Relaxed crystal structures

CaYC (R3m), relaxed in rev-vdW-DF2:
{"group": "R3m", "cell": {"a": 3.676, "c": 18.902}, "sites": [["C", "3a", 0, 0, 0], ["Y", "3a", 0, 0, 0.2752], ["Ca", "3a", 0, 0, 0.7461]]}

Y3Ga8C6 (P6/mmm), relaxed in rev-vdW-DF2:
{"group": "P6/mmm", "cell": {"a": 4.311, "c": 17.824}, "sites": [["Y", "1a", 0, 0, 0], ["Y", "2e", 0, 0, 0.2112], ["Ga", "4h", "1/3", "2/3", 0.1044], ["Ga", "4h", "1/3", "2/3", 0.3002], ["C", "6k", 0.3332, 0, 0.5]]}

Y3C6Te4 (P-3m1), relaxed in rev-vdW-DF2:
{"group": "P-3m1", "cell": {"a": 4.279, "c": 18.029}, "sites": [["Y", "1a", 0, 0, 0], ["Te", "2d", "1/3", "2/3", 0.1018], ["Y", "2d", "2/3", "1/3", 0.2113], ["Te", "2c", 0, 0, 0.3025], ["C", "6h", 0.3334, 0, 0.5]]}

Y3C12Sb2 (P-3m1), relaxed in rev-vdW-DF2:
{"group": "P-3m1", "cell": {"a": 4.317, "c": 14.582}, "sites": [["Y", "1a", 0, 0, 0], ["Sb", "2d", "1/3", "2/3", 0.1222], ["Y", "2d", "2/3", "1/3", 0.2381], ["C", "12j", 0.3337, 0.0002, 0.3914]]}

Y3C12As2 (P-3m1), relaxed in rev-vdW-DF2:
{"group": "P-3m1", "cell": {"a": 4.29, "c": 13.789}, "sites": [["Y", "1a", 0, 0, 0], ["As", "2d", "1/3", "2/3", 0.1162], ["Y", "2d", "2/3", "1/3", 0.2201], ["C", "12j", 0.3336, 0.0002, 0.3845]]}

Y3Ge2C12 (P-3m1), relaxed in rev-vdW-DF2:
{"group": "P-3m1", "cell": {"a": 4.292, "c": 13.948}, "sites": [["Y", "1a", 0, 0, 0], ["Ge", "2d", "1/3", "2/3", 0.1169], ["Y", "2d", "2/3", "1/3", 0.2198], ["C", "12j", 0.3337, 0.0005, 0.3849]]}

Y3C12Se2 (P-3m1), relaxed in rev-vdW-DF2:
{"group": "P-3m1", "cell": {"a": 4.295, "c": 13.623}, "sites": [["Y", "1a", 0, 0, 0], ["Se", "2d", "1/3", "2/3", 0.113], ["Y", "2d", "2/3", "1/3", 0.2231], ["C", "12j", 0.3338, 0.0003, 0.3838]]}

Y3C12P2 (P-3m1), relaxed in rev-vdW-DF2:
{"group": "P-3m1", "cell": {"a": 4.277, "c": 13.502}, "sites": [["Y", "1a", 0, 0, 0], ["P", "2d", "1/3", "2/3", 0.1143], ["Y", "2d", "2/3", "1/3", 0.2134], ["C", "12j", 0.3336, 0.0002, 0.3822]]}

Y3C12P2 (R-3m), relaxed in r2SCAN+rVV10:
{"group": "R-3m", "cell": {"a": 4.263, "c": 40.803}, "sites": [["Y", "3a", 0, 0, 0], ["P", "6c", 0, 0, 0.295], ["Y", "6c", 0, 0, 0.405], ["C", "36i", 0.3334, -0.0002, 0.1275]]}

Y5C18P4 (P-3m1), relaxed in r2SCAN+rVV10:
{"group": "P-3m1", "cell": {"a": 4.242, "c": 23.407}, "sites": [["Y", "1a", 0, 0, 0], ["P", "2d", "1/3", "2/3", 0.0668], ["Y", "2d", "2/3", "1/3", 0.1318], ["P", "2c", 0, 0, 0.2008], ["Y", "2d", "1/3", "2/3", 0.2596], ["C", "12j", 0.3333, -0.0003, 0.3571], ["C", "6h", 0.3333, 0, 0.5]]}

Y5C18P4 (P321), relaxed in r2SCAN+rVV10:
{"group": "P321", "cell": {"a": 4.243, "c": 23.298}, "sites": [["Y", "1a", 0, 0, 0], ["P", "2d", "1/3", "2/3", 0.0671], ["Y", "2d", "2/3", "1/3", 0.1324], ["P", "2c", 0, 0, 0.2017], ["Y", "2d", "1/3", "2/3", 0.2607], ["C", "6g", 0.3333, -0.0002, 0.3588], ["C", "6g", 0.6665, -0.0002, 0.3588], ["C", "1b", 0, 0, 0.5], ["C", "2d", "1/3", "2/3", 0.5001], ["C", "3f", 0.3334, 0, 0.5]]}

Y4C12P3 (P-3m1), relaxed in rev-vdW-DF2:
{"group": "P-3m1", "cell": {"a": 4.265, "c": 16.563}, "sites": [["P", "1a", 0, 0, 0], ["Y", "2d", "1/3", "2/3", 0.0902], ["P", "2d", "2/3", "1/3", 0.1867], ["Y", "2c", 0, 0, 0.2675], ["C", "12j", 0.3331, 0.0001, 0.4051]]}
